Relaxed structures: P4/mbm Nb3Si2(110) on I4/m Ba2CaWO6(112)

3 cells of Nb3Si2(110) on 2 of Ba2CaWO6(112), with [1-11] along [1-31]; the film is strained by +1.8% and −2.2% in the plane and +0.3% along its normal. The learned potential PET-MAD placed the film on the substrate, for up to three pairs of terminations. DFT then relaxed up to 6 Å on each side of the interface, with the rest of the substrate held and the rest of the film rigid, and the same atoms of each slab alone.

The interface (28 Ba, 14 Ca, 54 Nb, 84 O, 36 Si and 14 W atoms), relaxed in r2SCAN+rVV10:
230
Lattice="5.9258 8.3789 0 -5.9258 8.3789 0 0 0 48" pbc="T T F"
O -1.32 4.196 7.015
O -3.669 8.37 6.967
O 2.257 8.37 6.967
O -1.32 12.575 7.015
Ca -5.631 8.373 7.896
Ca 0.295 8.373 7.896
Ba -2.869 6.352 8.001
Ba 3.057 6.352 8.001
Ba -2.869 10.39 7.994
Ba 3.056 10.39 7.994
O 0.135 2.302 8.148
O 0.135 10.681 8.148
O 0.151 6.066 8.167
O 0.151 14.445 8.167
W -0.071 4.183 8.316
W -0.071 12.562 8.316
O 1.758 4.173 8.928
O 1.758 12.552 8.928
O -1.615 8.374 9.623
O 4.311 8.374 9.623
O -1.03 4.179 9.834
O -4.401 8.411 9.787
O 1.525 8.411 9.787
O -1.03 12.558 9.834
Ca 2.935 4.186 11.014
O -2.973 6.454 11.007
O 2.953 6.454 11.007
W -2.961 8.373 10.999
W 2.965 8.373 10.999
Ca 2.935 12.565 11.014
Ba -0.003 1.959 11.13
Ba 0.003 6.404 11.132
O -2.908 10.295 11.063
Ba -0.003 10.338 11.13
O 3.018 10.295 11.063
Ba 0.003 14.783 11.132
O -1.6 8.325 12.405
O 4.326 8.325 12.405
O -4.316 8.379 12.405
O 1.609 8.379 12.405
O -1.353 4.244 12.651
O 1.363 4.189 12.651
O -1.354 12.622 12.651
O 1.363 12.568 12.651
O -0.034 2.269 13.971
W 0.004 4.189 14.009
O 0.042 6.11 14.047
Ba -2.959 6.284 14.009
Ba 2.967 6.284 14.009
Ca -5.922 8.379 14.009
Ca 0.004 8.379 14.009
Ba -2.959 10.474 14.009
Ba 2.967 10.474 14.009
O -0.034 10.648 13.971
W 0.004 12.568 14.009
O 0.042 14.489 14.047
O 1.362 4.135 15.367
O -1.355 4.189 15.368
O 1.362 12.514 15.367
O -1.355 12.568 15.368
O -4.317 8.433 15.614
O -1.601 8.379 15.614
O 1.608 8.433 15.614
O 4.325 8.379 15.614
O -2.998 6.458 16.934
O 2.928 6.458 16.934
Ba 0.003 2.095 16.972
Ca -2.96 4.189 16.972
Ba 0.003 6.284 16.972
W -2.96 8.379 16.972
W 2.966 8.379 16.972
O -2.921 10.299 17.01
O 3.004 10.299 17.01
Ba 0.003 10.474 16.972
Ca -2.96 12.568 16.972
Ba 0.003 14.663 16.972
O -1.602 8.325 18.33
O 4.324 8.325 18.33
O -4.319 8.379 18.331
O 1.607 8.379 18.331
O -1.356 4.244 18.577
O 1.361 4.189 18.577
O -1.356 12.622 18.577
O 1.361 12.568 18.577
O -0.036 2.269 19.897
W 0.002 4.189 19.935
Ba -2.961 6.284 19.935
Ba 2.965 6.284 19.935
Ca -5.924 8.379 19.935
Ca 0.002 8.379 19.935
Ba -2.961 10.474 19.935
Ba 2.965 10.474 19.935
O -0.036 10.648 19.897
W 0.002 12.568 19.935
O 0.04 6.11 19.973
O 0.04 14.489 19.973
O 1.36 4.135 21.293
O -1.357 4.189 21.293
O 1.36 12.514 21.293
O -1.357 12.568 21.293
O -4.32 8.433 21.54
O -1.603 8.379 21.54
O 1.606 8.433 21.54
O 4.323 8.379 21.54
O -2.997 6.445 22.85
O 3.044 10.342 22.829
Ba -0.009 10.442 22.771
Ba -0.023 14.78 22.785
Ca -2.904 4.174 22.925
Ca 2.929 4.175 22.9
Ba -0.002 6.244 22.902
O 2.934 6.484 22.883
W -2.983 8.398 22.885
W 2.974 8.446 22.885
O -2.957 10.303 22.859
Ba 0.038 2.174 23.031
O -4.35 8.377 24.248
O 1.621 8.534 24.25
O -1.62 8.402 24.254
O 4.337 8.412 24.278
O -1.351 12.322 24.462
O -1.165 4.12 24.622
O 1.553 4.078 24.749
O 1.542 12.284 24.79
Ba 2.907 6.284 25.513
O -0.135 14.406 25.484
Ba -2.863 6.137 25.557
O 0.141 6.222 25.573
Ba -3.031 10.422 25.737
Ca -0.013 8.44 25.782
Ba 3.242 10.559 25.767
W -0.064 12.579 25.766
Ca 0.02 16.58 26.018
O 0.048 2.171 26.155
W 0.143 4.422 26.224
O -0.249 10.716 26.335
O 1.618 5.172 27.62
O 0.995 12.838 27.553
O 4.773 7.303 27.794
Si 0.179 2.127 27.891
Si -1.659 4.671 27.945
O -0.212 7.986 27.91
Si -3.664 7.751 27.993
Nb -0.716 11.733 28.349
Nb 3.216 6.217 28.59
Nb 1.383 9.107 28.67
Nb 2.179 3.5 28.95
Nb 0.274 14.575 28.936
Nb 0.268 6.193 28.96
Nb 2.168 11.889 29.043
Nb -1.615 8.929 29.078
Nb 4.228 8.95 29.052
Nb -2.69 6.204 29.896
Nb -4.689 9.077 29.89
Nb -0.755 3.397 29.958
Si -1.69 13.151 30.245
Si 2.229 7.589 30.337
Si 0.228 10.459 30.306
Si -4.712 6.907 31.412
Si -0.768 1.31 31.483
Si 1.271 2.75 31.458
Si -2.723 4.103 31.478
Nb 1.869 5.253 31.497
Si -0.692 5.536 31.452
Nb 4.581 7.166 31.514
Nb -0.123 8.056 31.538
Si -2.705 8.333 31.464
Nb 2.595 9.976 31.539
Nb -2.104 10.84 31.511
Nb 0.623 12.772 31.509
Si 2.236 7.607 32.694
Si 0.254 10.412 32.689
Si -1.721 13.197 32.667
Nb -0.719 3.433 33.137
Nb -2.712 6.219 33.102
Nb -4.683 9.004 33.117
Nb 2.232 3.423 33.861
Nb 0.257 6.216 33.861
Nb -1.718 9.009 33.861
Nb 4.207 9.009 33.857
Nb 2.232 11.802 33.857
Nb 0.257 14.595 33.857
Nb 3.221 6.216 34.604
Nb 1.246 9.009 34.604
Nb -0.73 11.802 34.604
Si 0.257 2.025 35.036
Si -1.718 4.818 35.036
Si -3.694 7.611 35.036
Nb 0.631 4.386 36.243
Si 1.236 6.925 36.241
Nb -1.344 7.179 36.243
Si 3.232 8.302 36.241
Si -0.739 9.718 36.241
Nb -3.32 9.971 36.243
Nb 3.836 10.838 36.241
Si 1.257 11.095 36.241
Si -2.714 12.511 36.241
Nb 1.86 13.631 36.241
Si -0.718 13.888 36.241
Nb -0.115 16.424 36.241
Si 0.257 2.026 37.444
Si -1.718 4.819 37.444
Si -3.694 7.612 37.444
Nb 3.222 6.216 37.835
Nb 1.247 9.009 37.835
Nb -0.728 11.802 37.835
Nb 2.233 3.423 38.615
Nb 0.258 6.216 38.615
Nb -1.717 9.009 38.615
Nb 4.207 9.008 38.619
Nb 2.231 11.801 38.619
Nb 0.256 14.594 38.619
Nb -0.729 3.424 39.377
Nb -2.704 6.217 39.377
Nb -4.679 9.01 39.377
Si 2.233 7.61 39.883
Si 0.258 10.403 39.883
Si -1.718 13.196 39.883
Nb 1.79 5.204 40.696
Nb 4.65 7.226 40.699
Nb -0.185 7.997 40.696
Nb 2.675 10.019 40.699
Nb -2.16 10.79 40.696
Nb 0.7 12.812 40.699
Si -0.721 1.334 41.087
Si 1.238 2.718 41.092
Si -2.696 4.127 41.087
Si -0.737 5.511 41.092
Si -4.671 6.92 41.087
Si -2.712 8.304 41.092

The strained slab of P4/mbm Nb3Si2(110) alone (54 Nb and 36 Si atoms), relaxed in r2SCAN+rVV10:
90
Lattice="5.9258 8.3789 0 -5.9258 8.3789 0 0 0 26.88" pbc="T T F"
Si 0.278 2.002 6.865
Si -1.698 4.795 6.865
Si -3.673 7.588 6.865
Nb 3.24 6.191 7.439
Nb 1.265 8.984 7.439
Nb -0.71 11.777 7.439
Nb 2.267 3.399 7.947
Nb 0.291 6.192 7.947
Nb -1.684 8.985 7.947
Nb 4.215 8.983 7.947
Nb 2.239 11.776 7.947
Nb 0.264 14.569 7.947
Nb -0.709 3.399 8.833
Nb -2.684 6.192 8.833
Nb -4.66 8.985 8.833
Si 2.253 7.588 9.189
Si 0.278 10.38 9.189
Si -1.698 13.173 9.189
Si -0.734 1.287 10.367
Si 1.291 2.716 10.368
Si -2.71 4.08 10.367
Nb 1.882 5.23 10.422
Si -0.685 5.51 10.368
Si -4.685 6.873 10.367
Nb 4.6 7.153 10.421
Nb -0.093 8.023 10.422
Si -2.66 8.302 10.368
Nb 2.625 9.945 10.421
Nb -2.069 10.816 10.422
Nb 0.649 12.739 10.421
Si 2.253 7.587 11.579
Si 0.278 10.38 11.579
Si -1.697 13.173 11.579
Nb -0.71 3.398 12.035
Nb -2.685 6.191 12.035
Nb -4.66 8.984 12.035
Nb 2.253 3.399 12.766
Nb 0.278 6.192 12.766
Nb -1.698 8.985 12.766
Nb 4.228 8.984 12.762
Nb 2.253 11.777 12.762
Nb 0.278 14.57 12.762
Nb 3.242 6.191 13.508
Nb 1.266 8.984 13.508
Nb -0.709 11.777 13.508
Si 0.278 2.001 13.941
Si -1.698 4.794 13.941
Si -3.673 7.587 13.941
Nb 0.652 4.361 15.147
Si 1.257 6.9 15.146
Nb -1.323 7.154 15.147
Si 3.253 8.278 15.146
Si -0.718 9.693 15.146
Nb -3.299 9.947 15.147
Nb 3.856 10.814 15.146
Si 1.278 11.071 15.146
Si -2.693 12.486 15.146
Nb 1.881 13.607 15.146
Si -0.698 13.864 15.146
Nb -0.094 16.399 15.146
Si 0.278 2.002 16.349
Si -1.698 4.795 16.349
Si -3.673 7.588 16.349
Nb 3.243 6.192 16.74
Nb 1.268 8.985 16.74
Nb -0.708 11.778 16.74
Nb 2.254 3.398 17.52
Nb 0.279 6.191 17.52
Nb -1.696 8.984 17.52
Nb 4.227 8.984 17.524
Nb 2.252 11.777 17.524
Nb 0.277 14.569 17.524
Nb -0.708 3.4 18.282
Nb -2.684 6.193 18.282
Nb -4.659 8.985 18.282
Si 2.254 7.585 18.788
Si 0.278 10.378 18.788
Si -1.697 13.171 18.788
Nb 1.811 5.179 19.601
Nb 4.671 7.201 19.604
Nb -0.164 7.972 19.601
Nb 2.696 9.994 19.604
Nb -2.139 10.765 19.601
Nb 0.72 12.787 19.604
Si -0.7 1.309 19.992
Si 1.259 2.694 19.997
Si -2.675 4.102 19.992
Si -0.716 5.487 19.997
Si -4.651 6.895 19.992
Si -2.692 8.28 19.997

The interface (28 Ba, 14 Ca, 54 Nb, 84 O, 36 Si and 14 W atoms), relaxed in r2SCAN+rVV10:
230
Lattice="5.9258 8.3789 0 -5.9258 8.3789 0 0 0 48" pbc="T T F"
O -1.456 4.214 6.696
O 1.465 4.168 6.697
O 1.465 12.547 6.697
O -1.456 12.593 6.696
W 0.003 4.184 7.759
W 0.003 12.563 7.759
O -0.031 2.238 7.949
O -0.032 10.617 7.949
Ba -2.965 5.981 8.043
Ba 2.961 5.981 8.043
O 0.042 6.133 7.964
Ca -5.921 8.377 8.028
Ca 0.005 8.377 8.028
Ba -2.953 10.769 8.045
Ba 2.973 10.769 8.045
O 0.042 14.512 7.964
O -1.348 4.201 9.332
O 1.362 4.155 9.333
O 1.362 12.534 9.333
O -1.348 12.58 9.332
O -4.283 8.427 9.437
O -1.636 8.356 9.437
O 1.643 8.427 9.437
O 4.29 8.356 9.437
Ba 0.008 2.188 10.816
Ba 0.006 6.189 10.819
O -3.006 6.461 10.834
O 2.92 6.461 10.834
Ba 0.008 10.566 10.816
Ba 0.006 14.568 10.819
Ca -2.957 4.187 10.907
W -2.958 8.374 10.867
W 2.968 8.374 10.867
O -2.917 10.289 10.887
O 3.009 10.289 10.887
Ca -2.957 12.566 10.907
O -1.6 8.325 12.213
O 4.326 8.325 12.213
O -4.316 8.379 12.213
O 1.609 8.379 12.213
O -1.353 4.244 12.46
O 1.363 4.189 12.459
O -1.354 12.622 12.46
O 1.363 12.568 12.459
O -0.034 2.269 13.78
W 0.004 4.189 13.818
Ba -2.959 6.284 13.818
Ba 2.967 6.284 13.818
Ca -5.922 8.379 13.818
Ca 0.004 8.379 13.818
Ba -2.959 10.474 13.818
Ba 2.967 10.474 13.818
O -0.034 10.648 13.78
W 0.004 12.568 13.818
O 0.042 6.11 13.856
O 0.042 14.489 13.856
O 1.362 4.135 15.176
O -1.355 4.189 15.176
O 1.362 12.514 15.176
O -1.355 12.568 15.176
O -4.317 8.433 15.423
O -1.601 8.379 15.422
O 1.608 8.433 15.423
O 4.325 8.379 15.422
O -2.998 6.458 16.743
O 2.928 6.458 16.743
Ba 0.003 2.095 16.781
Ca -2.96 4.189 16.781
Ba 0.003 6.284 16.781
W -2.96 8.379 16.781
W 2.966 8.379 16.781
O -2.921 10.299 16.819
O 3.004 10.299 16.819
Ba 0.003 10.474 16.781
Ca -2.96 12.568 16.781
Ba 0.003 14.663 16.781
O -1.602 8.325 18.139
O 4.324 8.325 18.139
O -4.319 8.379 18.139
O 1.607 8.379 18.139
O -1.356 4.244 18.386
O 1.361 4.189 18.385
O -1.356 12.622 18.386
O 1.361 12.568 18.385
O -0.036 2.269 19.706
W 0.002 4.189 19.744
Ba -2.961 6.284 19.744
Ba 2.965 6.284 19.744
Ca -5.924 8.379 19.744
Ca 0.002 8.379 19.744
Ba -2.961 10.474 19.744
Ba 2.965 10.474 19.744
O -0.036 10.648 19.706
W 0.002 12.568 19.744
O 0.04 6.11 19.782
O 0.04 14.489 19.782
O 1.36 4.135 21.102
O -1.357 4.189 21.102
O 1.36 12.514 21.102
O -1.357 12.568 21.102
O -4.32 8.433 21.348
O -1.603 8.379 21.348
O 1.606 8.433 21.348
O 4.323 8.379 21.348
O -2.917 6.445 22.607
O 2.936 6.452 22.607
Ba -0.018 10.405 22.633
Ba -0.008 14.715 22.617
Ba 0.035 2.07 22.658
Ba 0.005 6.282 22.653
W -2.958 8.353 22.74
W 2.979 8.355 22.716
Ca -2.948 12.568 22.7
Ca 2.912 12.571 22.667
O -2.956 10.285 22.779
O 2.952 10.278 22.764
O 1.278 4.194 24.125
O -4.323 8.203 24.087
O 1.664 8.308 24.129
O 4.367 8.268 24.088
O -1.591 8.369 24.076
O -1.54 4.096 24.309
O 1.2 12.951 24.254
O -1.433 12.806 24.473
O 0.057 10.675 25.318
O 0.084 2.23 25.382
O -0.16 6.061 25.419
W -0.062 4.151 25.488
Ba -2.903 6.113 25.622
Ca 0.022 8.368 25.648
Ba 3.048 10.481 25.559
Ba 2.984 6.248 25.651
Ba -2.98 10.631 25.672
W 0.026 12.522 25.675
Ca -5.856 8.391 25.777
O -0.11 14.411 26.471
O 1.48 4.337 26.715
O 1.639 12.347 26.762
O -1.116 3.95 27.076
O -1.249 12.091 27.155
Si -3.501 8.308 27.875
Si -1.174 7.909 28.221
Si 1.313 4.926 28.277
Nb -0.141 14.895 28.56
Nb 1.788 12.029 28.713
Nb 3.782 9.175 28.839
Nb -1.167 3.636 29.089
Nb -1.169 12.072 29.109
Nb 0.923 9.242 29.283
Nb 2.862 6.572 29.368
Nb -5.191 9.32 29.43
Nb -3.125 6.342 29.459
Nb -0.141 6.433 30.101
Nb -2.152 9.281 30.168
Nb 1.823 3.611 30.287
Si 2.855 10.676 30.546
Si 0.743 13.432 30.49
Si 4.834 7.816 30.584
Si -0.193 4.343 31.692
Si 1.84 5.767 31.721
Si -2.115 7.159 31.733
Si -0.117 8.557 31.692
Si -2.063 11.363 31.702
Nb -0.753 1.827 31.802
Nb -2.757 4.619 31.768
Nb -4.695 7.403 31.773
Nb 2.455 8.289 31.771
Si -4.099 9.915 31.78
Nb 0.479 11.075 31.756
Nb -1.512 13.877 31.785
Si 2.806 10.634 32.945
Si 0.841 13.428 32.932
Si 4.791 7.846 32.962
Nb 1.845 3.672 33.388
Nb -0.143 6.446 33.371
Nb -2.095 9.251 33.38
Nb -1.135 3.656 34.119
Nb -3.11 6.449 34.119
Nb 2.816 6.449 34.123
Nb -5.085 9.242 34.119
Nb 0.841 9.242 34.123
Nb -1.134 12.035 34.123
Nb 3.805 9.242 34.866
Nb 1.83 12.034 34.866
Nb -0.146 14.828 34.866
Si 0.841 5.051 35.298
Si -1.135 7.844 35.298
Si -3.11 10.637 35.298
Nb 0.469 2.692 36.503
Nb 3.19 4.618 36.505
Nb -1.506 5.485 36.503
Si 3.795 7.157 36.503
Nb 1.215 7.411 36.505
Nb -3.482 8.278 36.503
Si 5.791 8.535 36.503
Si 1.82 9.95 36.503
Nb -0.761 10.204 36.505
Si 3.816 11.328 36.503
Si -0.155 12.743 36.503
Si 1.841 14.121 36.503
Si 0.841 5.052 37.706
Si -1.135 7.845 37.706
Si -3.11 10.638 37.706
Nb 3.806 9.242 38.097
Nb 1.831 12.035 38.097
Nb -0.144 14.828 38.097
Nb -1.135 3.655 38.881
Nb -3.111 6.448 38.881
Nb 2.817 6.449 38.877
Nb -5.086 9.241 38.881
Nb 0.842 9.242 38.877
Nb -1.133 12.035 38.877
Nb 1.83 3.657 39.639
Nb -0.145 6.45 39.639
Nb -2.121 9.243 39.639
Si 4.792 7.843 40.145
Si 2.817 10.636 40.145
Si 0.841 13.429 40.145
Nb -0.692 1.873 40.961
Nb -2.667 4.666 40.961
Nb -4.642 7.458 40.961
Nb 2.374 8.23 40.958
Nb 0.399 11.023 40.958
Nb -1.576 13.816 40.958
Si -0.137 4.36 41.349
Si -2.112 7.153 41.349
Si -4.088 9.945 41.349
Si 1.822 5.744 41.354
Si -0.153 8.537 41.354
Si -2.129 11.33 41.354

The interface (28 Ba, 14 Ca, 54 Nb, 84 O, 36 Si and 14 W atoms), relaxed in r2SCAN+rVV10:
230
Lattice="5.9258 8.3789 0 -5.9258 8.3789 0 0 0 48" pbc="T T F"
O -1.32 4.196 6.713
O -3.669 8.37 6.665
O 2.257 8.37 6.665
O -1.32 12.575 6.713
Ca -5.631 8.373 7.593
Ca 0.295 8.373 7.593
Ba -2.869 6.352 7.699
Ba 3.057 6.352 7.699
Ba -2.869 10.39 7.692
Ba 3.056 10.39 7.692
O 0.135 2.302 7.846
O 0.135 10.681 7.846
O 0.151 6.066 7.864
O 0.151 14.445 7.864
W -0.071 4.183 8.014
W -0.071 12.562 8.014
O 1.758 4.173 8.626
O 1.758 12.552 8.626
O -1.615 8.374 9.321
O 4.311 8.374 9.321
O -1.03 4.179 9.532
O -4.401 8.411 9.485
O 1.525 8.411 9.485
O -1.03 12.558 9.532
Ca 2.935 4.186 10.712
O -2.973 6.454 10.705
O 2.953 6.454 10.705
W -2.961 8.373 10.697
W 2.965 8.373 10.697
Ca 2.935 12.565 10.712
Ba -0.003 1.959 10.828
Ba 0.003 6.404 10.83
O -2.908 10.295 10.761
Ba -0.003 10.338 10.828
O 3.018 10.295 10.761
Ba 0.003 14.783 10.83
O -1.6 8.325 12.102
O 4.326 8.325 12.102
O -4.316 8.379 12.103
O 1.609 8.379 12.103
O -1.353 4.244 12.349
O 1.363 4.189 12.349
O -1.354 12.622 12.349
O 1.363 12.568 12.349
O -0.034 2.269 13.669
W 0.004 4.189 13.707
O 0.042 6.11 13.745
Ba -2.959 6.284 13.707
Ba 2.967 6.284 13.707
Ca -5.922 8.379 13.707
Ca 0.004 8.379 13.707
Ba -2.959 10.474 13.707
Ba 2.967 10.474 13.707
O -0.034 10.648 13.669
W 0.004 12.568 13.707
O 0.042 14.489 13.745
O 1.362 4.135 15.065
O -1.355 4.189 15.066
O 1.362 12.514 15.065
O -1.355 12.568 15.066
O -4.317 8.433 15.312
O -1.601 8.379 15.312
O 1.608 8.433 15.312
O 4.325 8.379 15.312
O -2.998 6.458 16.632
O 2.928 6.458 16.632
Ba 0.003 2.095 16.67
Ca -2.96 4.189 16.67
Ba 0.003 6.284 16.67
W -2.96 8.379 16.67
W 2.966 8.379 16.67
O -2.921 10.299 16.708
O 3.004 10.299 16.708
Ba 0.003 10.474 16.67
Ca -2.96 12.568 16.67
Ba 0.003 14.663 16.67
O -1.602 8.325 18.028
O 4.324 8.325 18.028
O -4.319 8.379 18.028
O 1.607 8.379 18.028
O -1.356 4.244 18.275
O 1.361 4.189 18.275
O -1.356 12.622 18.275
O 1.361 12.568 18.275
O -0.036 2.269 19.595
W 0.002 4.189 19.633
Ba -2.961 6.284 19.633
Ba 2.965 6.284 19.633
Ca -5.924 8.379 19.633
Ca 0.002 8.379 19.633
Ba -2.961 10.474 19.633
Ba 2.965 10.474 19.633
O -0.036 10.648 19.595
W 0.002 12.568 19.633
O 0.04 6.11 19.671
O 0.04 14.489 19.671
O 1.36 4.135 20.991
O -1.357 4.189 20.991
O 1.36 12.514 20.991
O -1.357 12.568 20.991
O -4.32 8.433 21.238
O -1.603 8.379 21.238
O 1.606 8.433 21.238
O 4.323 8.379 21.238
Ba 0.007 2.036 22.492
Ba 0.009 6.37 22.523
O 2.937 6.453 22.521
O -2.96 6.47 22.575
W -2.955 8.393 22.606
W 2.987 8.381 22.575
O -2.951 10.318 22.581
O 2.956 10.3 22.57
Ba 0.013 10.553 22.629
Ca -2.92 12.584 22.623
Ca 2.913 12.577 22.634
Ba 0.017 14.621 22.639
O -1.567 8.397 23.902
O 4.427 8.382 23.862
O 1.644 8.31 23.979
O -4.305 8.402 24.025
O 1.259 4.004 24.122
O 1.196 12.786 24.113
O -1.478 3.936 24.443
O -1.481 12.722 24.508
Ba 2.829 10.439 25.315
O 0.005 10.622 25.285
O -0.221 6.042 25.358
Ba 3.113 6.384 25.392
Ba -2.835 10.58 25.392
W 0.044 4.207 25.505
Ba -3.097 6.178 25.462
Ca -0.062 8.358 25.569
Ca -0.004 0.073 25.785
W 0.036 12.48 25.871
O 0.001 14.503 26.146
O 0.086 2.406 26.183
O 1.746 4.568 26.568
O 3.898 8.616 26.609
O 1.86 12.355 26.556
O -1.888 7.979 26.95
Si 1.13 4.859 28.139
Si -1.082 11.901 28.102
Si 0.953 9.219 28.346
Nb -0.362 14.367 28.313
Nb 0.332 2.384 28.447
Si -0.999 7.851 28.388
Si 3.078 6.251 28.534
Nb 3.48 8.769 28.457
Si -3.029 10.569 28.488
Nb 1.476 11.721 28.466
Nb -3.546 8.08 28.649
Nb -1.429 5.191 28.686
Si -3.954 5.659 29.426
Si 5.879 8.389 29.426
Si 3.872 11.167 29.411
Nb 0.995 7.003 29.869
Nb -0.974 9.873 30.044
Nb 2.944 4.218 30.075
Nb -0.053 4.208 30.679
Nb -2.019 7.033 30.696
Nb -0.044 12.638 30.657
Nb 3.962 7.03 30.785
Nb -4.026 9.791 30.752
Nb 1.937 9.817 30.758
Nb 2.892 12.587 31.448
Nb 4.878 9.798 31.459
Nb 0.925 15.375 31.451
Si 1.917 5.638 31.892
Si -0.021 8.386 31.884
Si -2.006 11.209 31.936
Nb 1.564 3.259 33.103
Si -1.015 3.517 33.103
Nb -0.412 6.052 33.103
Si -2.991 6.309 33.103
Si 4.89 7.725 33.103
Nb 2.309 7.979 33.105
Nb -2.387 8.845 33.103
Si -4.966 9.102 33.103
Si 2.915 10.518 33.103
Nb 0.334 10.771 33.105
Si 0.94 13.311 33.103
Nb -1.641 13.565 33.105
Si 1.935 5.618 34.31
Si -0.04 8.411 34.31
Si -2.016 11.204 34.31
Nb 4.901 9.808 34.741
Nb 2.925 12.601 34.741
Nb 0.95 15.394 34.741
Nb -0.04 4.223 35.486
Nb -2.015 7.016 35.486
Nb 3.911 7.016 35.483
Nb -3.99 9.809 35.486
Nb 1.935 9.809 35.483
Nb -0.04 12.602 35.483
Nb 2.923 4.221 36.209
Nb 0.948 7.014 36.209
Nb -1.028 9.807 36.209
Si 5.887 8.411 36.646
Si 3.912 11.204 36.646
Si 1.937 13.997 36.646
Nb 0.327 2.386 37.814
Nb -1.649 5.179 37.814
Nb -3.624 7.972 37.814
Nb 3.546 8.852 37.81
Nb 1.571 11.645 37.81
Nb -0.405 14.438 37.81
Si 0.925 4.905 37.865
Si 2.949 6.336 37.858
Si -1.05 7.698 37.865
Si 0.974 9.129 37.858
Si -3.025 10.491 37.865
Si -1.002 11.922 37.858
Si 5.884 8.408 39.012
Si 3.908 11.201 39.012
Si 1.933 13.994 39.012
Nb 2.932 4.229 39.389
Nb 0.957 7.022 39.389
Nb -1.019 9.815 39.389
Nb -0.076 4.194 40.249
Nb -2.051 6.987 40.249
Nb 3.939 7.03 40.25
Nb -4.026 9.78 40.249
Nb 1.964 9.823 40.25
Nb -0.011 12.616 40.25
Nb 4.899 9.806 40.778
Nb 2.924 12.599 40.778
Nb 0.949 15.392 40.778
Si 1.927 5.614 41.365
Si -0.049 8.407 41.365
Si -2.024 11.2 41.365

The strained slab of P4/mbm Nb3Si2(110) alone (54 Nb and 36 Si atoms), relaxed in r2SCAN+rVV10:
90
Lattice="5.9258 8.3789 0 -5.9258 8.3789 0 0 0 26.88" pbc="T T F"
Si 1.031 4.936 6.857
Si 2.929 6.28 6.858
Si -0.945 7.729 6.857
Si 0.954 9.073 6.858
Si -2.92 10.522 6.857
Si -1.022 11.866 6.858
Nb 0.488 2.454 7.29
Nb -1.487 5.247 7.29
Nb -3.462 8.04 7.29
Nb 3.471 8.761 7.291
Nb 1.495 11.554 7.291
Nb -0.48 14.347 7.291
Si 0.004 0.022 8.036
Si -1.971 2.815 8.036
Si -3.946 5.608 8.036
Nb 2.967 4.211 8.647
Nb 0.992 7.004 8.647
Nb -0.983 9.797 8.647
Nb 0.002 4.213 9.337
Nb -1.973 7.006 9.337
Nb 3.957 7.003 9.338
Nb -3.949 9.799 9.337
Nb 1.982 9.796 9.338
Nb 0.006 12.589 9.338
Nb -0.983 1.419 10.113
Nb -2.959 4.212 10.113
Nb -4.934 7.005 10.113
Si 1.979 5.608 10.533
Si 0.004 8.401 10.533
Si -1.971 11.194 10.533
Nb 1.606 3.248 11.734
Si -0.973 3.505 11.734
Nb -0.369 6.041 11.734
Si -2.948 6.298 11.734
Si 4.933 7.713 11.734
Nb 2.352 7.967 11.736
Nb -2.344 8.834 11.734
Si -4.923 9.091 11.734
Si 2.957 10.506 11.734
Nb 0.377 10.76 11.736
Si 0.982 13.299 11.734
Nb -1.598 13.553 11.736
Si 1.978 5.607 12.941
Si 0.002 8.4 12.941
Si -1.973 11.193 12.941
Nb -0.983 1.418 13.372
Nb -2.958 4.211 13.372
Nb -4.933 7.004 13.372
Nb 0.003 4.212 14.118
Nb -1.972 7.005 14.118
Nb 3.953 7.004 14.114
Nb -3.948 9.798 14.118
Nb 1.978 9.797 14.114
Nb 0.003 12.59 14.114
Nb 2.965 4.21 14.84
Nb 0.99 7.002 14.84
Nb -0.985 9.795 14.84
Si 0.004 0.021 15.277
Si -1.971 2.814 15.277
Si -3.946 5.606 15.277
Nb 0.369 2.374 16.445
Nb -1.606 5.167 16.445
Nb -3.581 7.96 16.445
Nb 3.589 8.84 16.441
Nb 1.613 11.633 16.441
Nb -0.362 14.426 16.441
Si 0.968 4.894 16.496
Si 2.991 6.324 16.489
Si -1.007 7.686 16.496
Si 1.016 9.117 16.489
Si -2.983 10.479 16.496
Si -0.959 11.91 16.489
Si 0 0.018 17.643
Si -1.975 2.811 17.643
Si -3.95 5.604 17.643
Nb 2.974 4.217 18.02
Nb 0.999 7.01 18.02
Nb -0.976 9.803 18.02
Nb -0.033 4.182 18.88
Nb -2.008 6.975 18.88
Nb 3.982 7.018 18.881
Nb -3.984 9.768 18.88
Nb 2.007 9.811 18.881
Nb 0.031 12.604 18.881
Nb -0.984 1.415 19.409
Nb -2.959 4.208 19.409
Nb -4.935 7.001 19.409
Si 1.969 5.602 19.996
Si -0.006 8.395 19.996
Si -1.981 11.188 19.996
